Relaxed surfaces of RhPdAuIn2 (Pmc21)

Miller indices refer to the conventional cell with roughly a = 3.3 Å, b = 4.5 Å, c = 22.8 Å. A slab's termination, or an adsorbate's site, needn't be the most stable one. Unless it was free, the lattice is the bulk crystal's, which may come from another functional.

A (115) slab (20 Au, 40 In, 20 Pd and 20 Rh atoms), relaxed in r2SCAN+rVV10 with the first 30 atoms held:
100
Lattice="5.5931 0 0 -2.3476 26.6456 0 0 0 24.363" pbc="T T F"
Pd 1.47 11.572 10.243
In 4.276 11.572 10.251
Rh -0.201 14.114 10.363
In 2.574 14.161 10.372
In 0.7 16.752 10.362
Pd 3.519 16.76 10.384
Rh 0.491 0.023 11.736
In 1.357 2.673 11.714
Pd 4.131 2.696 11.71
In 3.309 0.056 11.771
Pd 0.298 23.966 11.903
In 3.085 23.974 11.9
In -0.47 21.264 11.972
Rh 2.328 21.366 12.031
Au 0.017 5.204 12.085
Au 2.795 5.216 12.077
Au -0.737 18.393 12.338
Au 2.041 18.394 12.323
In 4.295 7.677 12.444
Rh 1.497 7.781 12.5
Pd -0.298 10.303 12.512
In 2.508 10.304 12.521
Rh 3.624 12.845 12.632
In 0.806 12.892 12.642
In -1.067 15.483 12.631
Pd 1.752 15.491 12.653
Pd 2.364 1.427 13.979
In 5.183 1.404 13.984
In -0.806 25.433 14.041
Rh 1.969 25.4 14.006
In 4.926 5.249 6.999
In 1.326 2.557 7.078
In 0.975 26.56 7.153
Pd 2.155 5.2 7.341
In 3.147 23.771 7.335
Rh 4.101 2.575 7.394
Pd -1.832 26.548 7.428
Au 0.77 7.761 7.463
Au 3.586 7.789 7.535
In 2.366 10.273 7.742
Rh 0.296 23.98 7.667
In 0.545 12.889 7.808
In 2.403 18.052 7.846
Au 2.697 20.928 7.78
Au -0.129 21.024 7.813
In -1.217 15.475 7.907
Rh -0.454 10.329 8.093
Pd 3.33 12.9 8.083
Pd -0.339 18.03 8.226
Rh 1.592 15.421 8.254
Pd 0.393 3.985 9.437
In 5.112 1.324 9.502
In 3.194 3.953 9.476
Rh 2.29 1.319 9.55
In -0.775 25.299 9.631
Pd 2.046 25.274 9.642
In 1.325 22.551 9.684
Au 1.846 6.518 9.833
Au 4.631 6.48 9.797
Rh -1.496 22.641 9.811
Au 3.808 19.655 10.02
Au 1.04 19.681 10.058
In 0.523 8.951 10.154
Rh 3.298 9.022 10.272
In 3.273 20.057 14.208
Pd -1.496 22.72 14.162
In 1.305 22.689 14.169
Au 3.874 3.876 14.3
Rh 0.49 20.088 14.269
Au 1.056 3.935 14.37
Au 2.99 17.11 14.646
In 2.463 6.407 14.669
Rh -0.325 6.468 14.739
Au 0.198 17.127 14.686
In 0.707 8.976 14.782
Pd 3.505 9.01 14.811
Rh 1.786 11.565 14.829
In 4.556 11.584 14.87
Pd -0.053 14.165 14.864
In 2.707 14.179 14.922
Rh 0.238 24.106 16.128
Pd 0.607 0.1 16.18
Rh -1.24 18.953 16.303
Pd 2.308 21.449 16.378
In 3.398 0.055 16.519
In 3.038 24.125 16.529
In -0.476 21.504 16.639
Au 2.117 2.581 16.679
Au 4.887 2.584 16.68
Rh 3.559 5.177 16.732
In 1.555 18.757 16.654
Au 4.177 15.722 16.823
Rh -0.093 10.232 16.947
Au 1.373 15.686 16.893
Pd 1.696 7.68 16.973
In 0.757 5.042 17.104
Pd 3.641 12.809 17.068
In 4.501 7.67 17.229
In 2.67 10.259 17.323
In 0.79 12.862 17.309

A (112) slab (20 Au, 40 In, 20 Pd and 20 Rh atoms), relaxed in r2SCAN+rVV10 with the first 40 atoms held:
100
Lattice="5.5931 0 0 -2.0577 23.8324 0 0 0 28.0746" pbc="T T F"
Pd -1.18 23.347 11.662
In 1.607 23.353 11.656
In 0.76 9.027 11.758
Rh 3.555 9.142 11.783
Au 2.074 6.554 12.121
Au 4.852 6.563 12.11
In -0.777 15.993 12.245
Pd 2.042 16.007 12.264
Pd 0.596 4.043 12.478
In 3.415 4.023 12.489
In 3.645 20.777 12.5
Rh 0.851 20.892 12.527
In 1.096 13.513 12.996
Rh 3.914 13.465 13
Rh 2.549 1.49 13.267
In 5.367 1.531 13.291
Pd -0.008 10.995 13.612
In 2.798 10.998 13.619
Au 0.563 18.127 13.656
Au 3.378 18.131 13.67
In -0.161 22.786 14.194
Pd 2.646 22.779 14.199
In 4.585 8.459 14.296
Rh 1.787 8.574 14.321
Au 3.085 5.996 14.648
Au 0.307 5.987 14.659
Pd 0.274 15.44 14.802
In 3.048 15.426 14.783
In 1.647 3.455 15.027
Pd 4.421 3.476 15.016
In 1.878 20.21 15.038
Rh -0.917 20.324 15.065
In -0.671 12.946 15.534
Rh 2.147 12.898 15.538
Rh 0.781 0.922 15.805
In 3.599 0.964 15.829
Pd 3.817 10.427 16.149
In 1.031 10.43 16.157
Au -1.205 17.56 16.194
Au 1.611 17.563 16.208
In 2.638 17.131 7.189
Pd -0.124 17.065 7.462
In -0.995 14.546 7.765
Rh 1.812 14.654 8.147
In 0.784 12.109 8.37
Au -1.577 19.252 8.514
Au 1.264 19.34 8.48
Pd 3.561 12.169 8.643
In 2.599 9.585 9.041
In 5.319 0.029 9.108
Pd 2.578 0.078 9.305
Rh -0.215 9.756 9.368
Au 1.046 7.158 9.487
Au 3.874 7.188 9.542
In -0.397 4.619 9.748
Pd 3.778 16.536 9.788
In 0.966 16.579 9.795
In -0.174 21.359 9.752
Pd 2.436 4.719 10.067
Rh 2.613 21.375 10.059
Rh 0.071 14.028 10.54
In 2.87 14.051 10.488
In 1.592 2.184 10.591
Rh 4.376 2.105 10.796
Pd 1.768 11.528 11.054
In 4.582 11.577 11.096
Au -0.461 18.748 11.115
Au 2.318 18.699 11.107
Pd 0.909 22.216 16.737
In 2.771 7.905 16.788
Rh -0.009 7.996 16.824
In -1.919 22.223 16.773
Au 4.173 5.379 17.155
Au 1.349 5.453 17.207
Pd 3.988 14.773 17.36
Pd 2.67 2.942 17.521
In 0.062 19.679 17.498
In -0.128 2.894 17.601
In 1.174 14.722 17.633
Rh 2.884 19.8 17.558
Rh 0.23 12.178 17.908
In 1.871 0.414 18.292
Rh 4.671 0.367 18.29
In 3.032 12.329 18.252
Pd 2.005 9.787 18.63
Au 2.612 16.919 18.733
Au -0.199 16.845 18.774
In -0.785 9.835 18.887
Rh 3.867 7.338 19.117
Pd -0.869 21.635 19.303
In 1.067 7.333 19.51
In 1.896 21.619 19.493
Rh 1.181 19.083 19.75
Au -0.37 4.88 19.797
Au 2.448 4.89 19.795
Pd 1.012 2.381 19.983
In -1.607 19.022 20.052
In 3.793 2.492 20.383
Rh 0.903 23.819 20.593
In -1.856 23.757 20.92
